Relaxed point defects in CuSnAl2SiAs5 (P1)

Each is one defect in a periodic cell, named by the atoms that it adds and removes. Nearby atoms may have rearranged, and its site needn't be the most stable one. Unless it was free, the lattice is the bulk crystal's, which may come from another functional.

One Cu vacancy (Al12As30Cu5Si6Sn6), relaxed in r2SCAN:
59
Lattice="9.2711 1.9687 4.8037 -11.5897 1.9465 4.8105 -9.2861 -7.8237 14.4128" pbc="T T T"
As -3.425 0.603 3.304
As 3.495 0.599 3.284
Si -1.124 0.156 3.772
Cu -4.646 1.921 4.866
Cu 2.299 1.931 4.855
As -8.091 -0.835 5.959
As -1.141 -0.814 5.985
Al -5.763 -1.322 6.715
Al 1.189 -1.323 6.708
As -11.619 0.911 6.894
As -4.641 0.846 6.995
As 2.315 0.847 6.979
Al -9.353 0.454 7.722
Al 4.627 0.466 7.732
Al -2.312 0.522 7.764
As -1.152 2.659 8.204
Si 1.135 2.145 8.565
Si -5.793 2.179 8.572
As -5.695 -2.696 8.779
Cu -10.458 -2.972 9.673
Cu -3.499 -2.949 9.67
As -9.443 -0.827 9.8
As -2.487 -0.801 9.814
As 4.473 -0.808 9.808
Sn -13.926 -1.225 10.54
Sn -6.984 -1.225 10.533
Sn -0.027 -1.217 10.53
As -6.942 -5.74 10.782
As -5.768 1.123 10.754
Al -3.424 0.685 11.527
As -10.45 -4.067 11.789
As -3.493 -4.042 11.788
Al -8.148 -4.469 12.605
As -13.88 -2.339 12.923
As -6.931 -2.342 12.918
As 0.029 -2.33 12.915
Si -11.583 -2.765 13.397
Si 2.322 -2.751 13.405
Si -4.633 -2.743 13.4
As -10.327 -0.743 13.587
As -3.376 -0.721 13.579
Cu -8.132 -1.006 14.48
As -8.353 -5.842 14.602
Sn -12.74 -6.162 15.301
Sn -5.885 -6.115 15.31
As -11.562 -3.789 15.577
As -4.619 -3.783 15.573
Al -16.195 -4.281 16.332
Al -9.212 -4.295 16.282
Al -2.304 -4.294 16.367
As -8.131 -2.098 16.598
Al -12.772 -2.499 17.358
Al -5.819 -2.487 17.35
As -2.119 -5.669 18.416
As -16.131 -5.642 18.399
As -9.185 -5.625 18.385
As -12.912 -3.76 19.433
As -5.943 -3.76 19.424
Sn -10.459 -4.196 20.178
